Relaxed surfaces of CuAu3 (Pm-3m)

Miller indices refer to the conventional cell with roughly a = 4.0 Å. A slab's termination, or an adsorbate's site, needn't be the most stable one. Unless it was free, the lattice is the bulk crystal's, which may come from another functional.

A (111) slab with CO2H added as an adsorbate (12 Au, 1 C, 4 Cu, 1 H and 2 O atoms), relaxed in RPBE with the first 8 atoms held:
20
Lattice="5.7804 0 0 2.8902 5.006 0 0 0 21.2995" pbc="T T F"
Au 4.356 2.515 5.822
Au 7.205 2.515 5.822
Au 5.78 4.982 5.822
Cu 0 0 6.014
Au 1.455 0.84 8.234
Au 4.325 0.84 8.234
Au 2.89 3.326 8.234
Cu 5.78 3.337 8.214
Cu 2.921 1.673 10.494
Au 4.431 4.182 10.469
Au 5.803 1.65 10.633
Au 7.315 4.097 10.733
Au 2.684 0.261 12.839
Au 4.02 2.73 12.824
Cu 5.513 0.159 12.999
Au 6.951 2.755 13.254
O 5.858 0.736 15.072
C 6.454 1.826 15.064
H 7.229 3.215 16.102
O 6.765 2.371 16.26

A (111) slab with CO2H added as an adsorbate (12 Au, 1 C, 4 Cu, 1 H and 2 O atoms), relaxed in RPBE with the first 8 atoms held:
20
Lattice="5.7804 0 0 2.8902 5.006 0 0 0 21.2995" pbc="T T F"
Au 4.356 2.515 5.822
Au 7.205 2.515 5.822
Au 5.78 4.982 5.822
Cu 0 0 6.014
Au 1.455 0.84 8.234
Au 4.325 0.84 8.234
Au 2.89 3.326 8.234
Cu 5.78 3.337 8.214
Cu 2.882 1.669 10.535
Au 4.35 4.175 10.522
Au 5.806 1.688 10.605
Au 7.224 4.132 10.615
Cu 5.686 0.057 12.772
Au 2.732 0.137 12.908
Au 4.142 2.564 12.864
Au 7.063 2.638 13.283
C 6.821 2.555 15.401
H 2.949 2.617 15.602
O 5.716 2.488 15.881
O 2.15 2.587 16.164

A (111) slab (12 Au and 4 Cu atoms), relaxed in RPBE with the first 8 atoms held:
16
Lattice="5.7804 0 0 2.8902 5.006 0 0 0 21.2995" pbc="T T F"
Au 4.356 2.515 5.822
Au 7.205 2.515 5.822
Au 5.78 4.982 5.822
Cu 0 0 6.014
Au 1.455 0.84 8.234
Au 4.325 0.84 8.234
Au 2.89 3.326 8.234
Cu 5.78 3.337 8.214
Cu 2.876 1.681 10.583
Au 5.766 1.699 10.562
Au 4.333 4.182 10.566
Au 7.201 4.178 10.564
Cu 5.75 0.03 12.786
Au 2.859 0.054 12.994
Au 4.285 2.521 12.993
Au 7.213 2.523 13

A (111) slab with CO2H added as an adsorbate (12 Au, 1 C, 4 Cu, 1 H and 2 O atoms), relaxed in RPBE with the first 8 atoms held:
20
Lattice="5.7804 0 0 2.8902 5.006 0 0 0 21.2995" pbc="T T F"
Au 4.356 2.515 5.822
Au 7.205 2.515 5.822
Au 5.78 4.982 5.822
Cu 0 0 6.014
Au 1.455 0.84 8.234
Au 4.325 0.84 8.234
Au 2.89 3.326 8.234
Cu 5.78 3.337 8.214
Cu 2.876 1.7 10.53
Au 4.378 4.198 10.499
Au 5.786 1.688 10.592
Au 7.271 4.167 10.659
Au 4.099 2.647 12.837
Au 2.725 0.193 12.855
Cu 5.614 0.17 12.981
Au 7.026 2.652 13.059
O 5.71 0.245 14.971
O 6.736 2.267 15.332
C 6.184 1.187 15.685
H 6.099 1.028 16.782

A (111) slab with CO2H added as an adsorbate (12 Au, 1 C, 4 Cu, 1 H and 2 O atoms), relaxed in RPBE with the first 8 atoms held:
20
Lattice="5.7804 0 0 2.8902 5.006 0 0 0 21.2995" pbc="T T F"
Au 4.356 2.515 5.822
Au 7.205 2.515 5.822
Au 5.78 4.982 5.822
Cu 0 0 6.014
Au 1.455 0.84 8.234
Au 4.325 0.84 8.234
Au 2.89 3.326 8.234
Cu 5.78 3.337 8.214
Cu 2.845 1.643 10.598
Au 5.763 1.66 10.568
Au 4.32 4.161 10.568
Au 7.207 4.161 10.558
Au 4.24 2.448 12.884
Au 7.195 2.463 12.928
Au 5.73 5 12.928
Cu 8.637 4.987 12.926
O 8.646 4.992 14.915
O 6.681 3.858 15.23
C 7.719 4.456 15.616
H 7.872 4.545 16.715
